Relaxed surfaces of MoTeO6 (C2/c)

Miller indices refer to the conventional cell with roughly a = 10.4 Å, b = 10.0 Å, c = 7.4 Å, beta = 86.8°. A slab's termination, or an adsorbate's site, needn't be the most stable one. Unless it was free, the lattice is the bulk crystal's, which may come from another functional.

A (110) slab with H2O added as an adsorbate (2 H, 8 Mo, 49 O and 8 Te atoms), relaxed in r2SCAN+U with the first 18 atoms held:
67
Lattice="7.2436 0 0 -0.3066 7.3727 0 0 0 29.0314" pbc="T T F"
O 4.405 7.213 5.842
O 5.265 4.362 5.903
O 2.887 4.325 7.14
O 6.933 0.694 7.174
O 4.625 2.124 7.229
Mo 4.819 3.858 7.436
O 0.677 5.826 7.392
Mo 5.026 0.109 7.461
Te 1.288 0.276 8.045
O 6.734 3.552 8.031
Te 1.263 4.074 8.033
O 5.09 5.862 8.042
O 2.795 7.306 7.99
O 1.779 2.168 8.053
O 5.282 0.827 9.483
O 4.41 3.714 9.483
O 1.63 4.57 9.732
O 0.534 7.322 9.773
O 4.191 6.005 10.95
O 2.994 0.873 11.061
O 0.769 2.369 11.101
O 6.553 4.585 11.06
Te 4.881 0.511 11.236
Te 4.685 4.158 11.26
Mo 1.191 0.776 11.593
Mo 1.088 4.427 11.672
O 5.17 2.356 11.812
O 2.875 3.812 11.828
O 6.674 0.132 11.855
O 1.397 6.082 11.981
O 4.428 0.164 13.145
O 4.962 4.623 13.185
O 0.619 3.869 13.349
O 1.497 0.997 13.367
O 4.207 2.44 14.575
O 6.496 1.021 14.652
O 2.722 4.71 14.694
O 0.436 6.163 14.703
Mo 4.732 0.383 14.92
Mo 4.513 4.096 14.893
Te 0.919 4.359 15.243
Te 1.041 0.639 15.275
O 4.845 6.162 15.405
O 2.924 0.273 15.453
O 6.308 3.936 15.464
O 1.419 2.519 15.574
O 5.095 1.213 16.739
O 4.009 3.993 16.837
O 0.643 0.316 17.028
O 1.233 4.822 17.009
O 6.182 4.943 18.257
O 0.542 2.659 18.433
Te 4.649 0.874 18.461
O 2.832 1.218 18.514
O 3.853 6.368 18.452
Te 4.401 4.486 18.566
Mo 0.914 1.057 19.027
Mo 0.799 4.7 18.968
O 4.921 2.677 19.15
O 1.019 6.412 19.243
O 6.253 0.448 19.326
O 2.67 4.205 19.306
O 0.121 4.234 20.486
O 1.214 1.321 20.657
O 4.899 4.835 20.663
H 5.882 4.561 20.75
H 4.371 4.212 21.183

A (110) slab with H2O added as an adsorbate (2 H, 8 Mo, 49 O and 8 Te atoms), relaxed in r2SCAN+U with the first 18 atoms held:
67
Lattice="7.2436 0 0 -0.3066 7.3727 0 0 0 29.0314" pbc="T T F"
O 4.405 7.213 5.842
O 5.265 4.362 5.903
O 2.887 4.325 7.14
O 6.933 0.694 7.174
O 4.625 2.124 7.229
Mo 4.819 3.858 7.436
O 0.677 5.826 7.392
Mo 5.026 0.109 7.461
Te 1.288 0.276 8.045
O 6.734 3.552 8.031
Te 1.263 4.074 8.033
O 5.09 5.862 8.042
O 2.795 7.306 7.99
O 1.779 2.168 8.053
O 5.282 0.827 9.483
O 4.41 3.714 9.483
O 1.63 4.57 9.732
O 0.534 7.322 9.773
O 6.562 4.601 11.048
O 4.195 6.019 10.951
O 3.001 0.884 11.06
O 0.769 2.383 11.075
Te 4.692 4.174 11.246
Te 4.888 0.525 11.257
Mo 1.194 0.793 11.562
Mo 1.093 4.442 11.675
O 5.182 2.378 11.804
O 2.881 3.826 11.825
O 6.69 0.145 11.855
O 1.403 6.096 11.984
O 4.466 0.202 13.181
O 4.981 4.648 13.153
O 1.517 1.039 13.34
O 0.62 3.877 13.348
O 4.211 2.443 14.553
O 6.499 1.049 14.688
O 2.718 4.712 14.66
O 0.42 6.18 14.688
Mo 4.515 4.104 14.837
Mo 4.729 0.4 15.006
Te 1.049 0.655 15.194
Te 0.919 4.372 15.25
O 2.894 0.255 15.439
O 4.827 6.15 15.405
O 6.301 3.954 15.454
O 1.41 2.516 15.581
O 5.022 1.119 16.824
O 3.983 3.924 16.754
O 0.609 0.317 16.98
O 1.199 4.84 17.008
O 2.713 1.205 18.229
O 3.834 6.316 18.293
O 0.439 2.701 18.375
Te 4.326 4.45 18.451
O 6.102 4.987 18.481
Te 4.512 0.835 18.615
Mo 0.846 1.07 18.755
Mo 0.774 4.718 19.049
O 4.88 2.715 19.101
O 6.325 0.504 19.175
O 2.688 4.187 19.325
O 1.009 6.425 19.266
O 4.023 0.538 20.482
O 1.408 1.337 20.496
O 0.346 4.168 20.577
H 2.294 1.023 20.774
H 4.696 0.958 21.035

A (110) slab with NH3 added as an adsorbate (3 H, 8 Mo, 1 N, 48 O and 8 Te atoms), relaxed in r2SCAN+U with the first 18 atoms held:
68
Lattice="7.2436 0 0 -0.3066 7.3727 0 0 0 29.0314" pbc="T T F"
O 4.405 7.213 5.842
O 5.265 4.362 5.903
O 2.887 4.325 7.14
O 6.933 0.694 7.174
O 4.625 2.124 7.229
Mo 4.819 3.858 7.436
O 0.677 5.826 7.392
Mo 5.026 0.109 7.461
Te 1.288 0.276 8.045
O 6.734 3.552 8.031
Te 1.263 4.074 8.033
O 5.09 5.862 8.042
O 2.795 7.306 7.99
O 1.779 2.168 8.053
O 5.282 0.827 9.483
O 4.41 3.714 9.483
O 1.63 4.57 9.732
O 0.534 7.322 9.773
O 6.564 4.601 11.045
O 4.195 6.02 10.954
O 3.002 0.884 11.063
O 0.77 2.382 11.075
Te 4.694 4.174 11.244
Te 4.889 0.525 11.259
Mo 1.195 0.793 11.565
Mo 1.095 4.442 11.673
O 5.184 2.379 11.806
O 2.883 3.827 11.825
O 6.691 0.145 11.856
O 1.404 6.096 11.983
O 4.468 0.204 13.187
O 4.987 4.651 13.151
O 1.514 1.04 13.342
O 0.619 3.878 13.346
O 4.216 2.448 14.562
O 6.498 1.054 14.693
O 2.722 4.715 14.654
O 0.423 6.183 14.682
Mo 4.52 4.111 14.833
Mo 4.731 0.403 15.011
Te 1.048 0.658 15.201
Te 0.922 4.377 15.246
O 2.898 0.258 15.435
O 4.829 6.152 15.413
O 6.302 3.959 15.455
O 1.414 2.522 15.577
O 5.023 1.107 16.843
O 3.974 3.935 16.754
O 0.607 0.314 16.976
O 1.204 4.851 17.002
O 2.714 1.222 18.2
O 0.427 2.714 18.354
Te 4.316 4.453 18.45
O 3.815 6.318 18.429
O 6.093 4.998 18.458
Te 4.509 0.861 18.638
Mo 0.849 1.09 18.761
Mo 0.758 4.723 19.034
O 4.883 2.738 19.12
O 6.335 0.509 19.177
O 2.678 4.176 19.325
O 1.01 6.426 19.258
O 1.44 1.347 20.47
N 3.978 0.674 20.606
O 0.325 4.176 20.566
H 2.407 1.087 20.692
H 3.838 7.084 20.885
H 4.608 1.271 21.137

A (110) slab with NH3 added as an adsorbate (3 H, 8 Mo, 1 N, 48 O and 8 Te atoms), relaxed in r2SCAN+U with the first 18 atoms held:
68
Lattice="7.2436 0 0 -0.3066 7.3727 0 0 0 29.0314" pbc="T T F"
O 4.405 7.213 5.842
O 5.265 4.362 5.903
O 2.887 4.325 7.14
O 6.933 0.694 7.174
O 4.625 2.124 7.229
Mo 4.819 3.858 7.436
O 0.677 5.826 7.392
Mo 5.026 0.109 7.461
Te 1.288 0.276 8.045
O 6.734 3.552 8.031
Te 1.263 4.074 8.033
O 5.09 5.862 8.042
O 2.795 7.306 7.99
O 1.779 2.168 8.053
O 5.282 0.827 9.483
O 4.41 3.714 9.483
O 1.63 4.57 9.732
O 0.534 7.322 9.773
O 4.191 6.004 10.95
O 2.994 0.872 11.062
O 0.768 2.367 11.101
O 6.553 4.582 11.06
Te 4.881 0.51 11.234
Te 4.685 4.157 11.261
Mo 1.189 0.774 11.594
Mo 1.088 4.426 11.671
O 5.169 2.354 11.813
O 2.874 3.811 11.828
O 6.671 0.131 11.857
O 1.396 6.081 11.981
O 4.422 0.161 13.146
O 4.964 4.623 13.184
O 0.62 3.865 13.348
O 1.495 0.996 13.368
O 4.205 2.442 14.575
O 6.493 1.022 14.657
O 2.724 4.708 14.688
O 0.436 6.163 14.698
Mo 4.728 0.385 14.915
Mo 4.514 4.097 14.894
Te 0.921 4.356 15.239
Te 1.039 0.634 15.276
O 4.844 6.167 15.408
O 2.923 0.273 15.463
O 6.309 3.937 15.46
O 1.417 2.513 15.575
O 5.095 1.231 16.739
O 4.018 4.002 16.836
O 0.636 0.305 17.031
O 1.229 4.817 17
O 6.164 4.953 18.278
O 0.486 2.641 18.411
Te 4.625 0.899 18.454
O 2.808 1.242 18.524
O 3.823 6.392 18.456
Te 4.372 4.498 18.576
Mo 0.895 1.058 19.018
Mo 0.755 4.7 18.962
O 4.9 2.694 19.16
O 2.632 4.203 19.268
O 0.976 6.416 19.274
O 6.204 0.44 19.359
O 0.204 4.168 20.494
O 1.175 1.338 20.653
N 4.823 4.909 20.692
H 4.951 5.912 20.8
H 5.715 4.439 20.913
H 4.053 4.571 21.26

A (110) slab with NH3 added as an adsorbate (3 H, 8 Mo, 1 N, 48 O and 8 Te atoms), relaxed in r2SCAN+U with the first 18 atoms held:
68
Lattice="7.2436 0 0 -0.3066 7.3727 0 0 0 29.0314" pbc="T T F"
O 4.405 7.213 5.842
O 5.265 4.362 5.903
O 2.887 4.325 7.14
O 6.933 0.694 7.174
O 4.625 2.124 7.229
Mo 4.819 3.858 7.436
O 0.677 5.826 7.392
Mo 5.026 0.109 7.461
Te 1.288 0.276 8.045
O 6.734 3.552 8.031
Te 1.263 4.074 8.033
O 5.09 5.862 8.042
O 2.795 7.306 7.99
O 1.779 2.168 8.053
O 5.282 0.827 9.483
O 4.41 3.714 9.483
O 1.63 4.57 9.732
O 0.534 7.322 9.773
O 6.562 4.592 11.05
O 4.193 6.014 10.953
O 2.999 0.879 11.068
O 0.773 2.376 11.095
Te 4.886 0.521 11.249
Te 4.692 4.169 11.243
Mo 1.193 0.782 11.585
Mo 1.093 4.432 11.679
O 5.179 2.372 11.808
O 2.885 3.824 11.831
O 6.681 0.138 11.857
O 1.4 6.088 11.983
O 4.451 0.188 13.173
O 4.988 4.65 13.156
O 1.497 1.015 13.361
O 0.623 3.88 13.355
O 4.216 2.45 14.557
O 6.491 1.04 14.679
O 2.723 4.713 14.678
O 0.432 6.17 14.696
Mo 4.521 4.112 14.832
Mo 4.727 0.395 14.976
Te 1.036 0.648 15.249
Te 0.92 4.37 15.264
O 2.906 0.27 15.44
O 4.829 6.154 15.417
O 6.296 3.955 15.471
O 1.414 2.523 15.581
O 5.058 1.146 16.807
O 3.969 3.938 16.776
O 0.608 0.312 17.003
O 1.204 4.838 17.027
O 2.752 1.225 18.261
O 0.452 2.717 18.395
Te 4.32 4.457 18.464
O 6.091 5.003 18.503
O 3.817 6.34 18.478
Te 4.561 0.874 18.567
Mo 0.882 1.1 18.889
O 4.881 2.73 19.148
Mo 0.761 4.705 19.054
O 6.29 0.506 19.255
O 1 6.416 19.279
O 2.701 4.2 19.375
O 1.371 1.337 20.514
O 0.343 4.171 20.598
N 4.035 0.673 20.696
H 3.049 0.973 20.824
H 3.832 7.079 20.984
H 4.673 1.264 21.219

A (110) slab (8 Mo, 48 O and 8 Te atoms), relaxed in r2SCAN+U with the first 18 atoms held:
64
Lattice="7.2436 0 0 -0.3066 7.3727 0 0 0 29.0314" pbc="T T F"
O 4.405 7.213 5.842
O 5.265 4.362 5.903
O 2.887 4.325 7.14
O 6.933 0.694 7.174
O 4.625 2.124 7.229
Mo 4.819 3.858 7.436
O 0.677 5.826 7.392
Mo 5.026 0.109 7.461
Te 1.288 0.276 8.045
O 6.734 3.552 8.031
Te 1.263 4.074 8.033
O 5.09 5.862 8.042
O 2.795 7.306 7.99
O 1.779 2.168 8.053
O 5.282 0.827 9.483
O 4.41 3.714 9.483
O 1.63 4.57 9.732
O 0.534 7.322 9.773
O 4.194 6.007 10.95
O 2.998 0.873 11.07
O 0.776 2.369 11.115
O 6.56 4.58 11.057
Te 4.884 0.513 11.237
Te 4.692 4.161 11.247
Mo 1.193 0.771 11.602
Mo 1.093 4.423 11.686
O 5.173 2.36 11.811
O 2.886 3.819 11.834
O 6.673 0.131 11.859
O 1.398 6.082 11.982
O 4.433 0.164 13.155
O 4.984 4.641 13.165
O 1.489 0.991 13.377
O 0.632 3.884 13.367
O 4.218 2.444 14.551
O 6.494 1.022 14.673
O 2.731 4.708 14.698
O 0.443 6.166 14.72
Mo 4.524 4.103 14.846
Mo 4.73 0.383 14.93
Te 1.039 0.64 15.295
Te 0.925 4.366 15.285
O 4.84 6.158 15.416
O 2.925 0.28 15.462
O 6.299 3.946 15.475
O 1.422 2.519 15.584
O 5.082 1.203 16.76
O 3.985 3.956 16.8
O 0.641 0.324 17.048
O 1.205 4.813 17.049
Te 4.634 0.877 18.487
O 2.82 1.222 18.543
O 0.523 2.664 18.487
Te 4.353 4.451 18.499
O 6.124 4.975 18.502
O 3.834 6.358 18.479
Mo 0.896 1.046 19.071
O 4.939 2.699 19.141
Mo 0.797 4.669 19.095
O 0.991 6.402 19.305
O 6.233 0.457 19.356
O 2.728 4.199 19.392
O 0.349 4.162 20.627
O 1.209 1.315 20.689
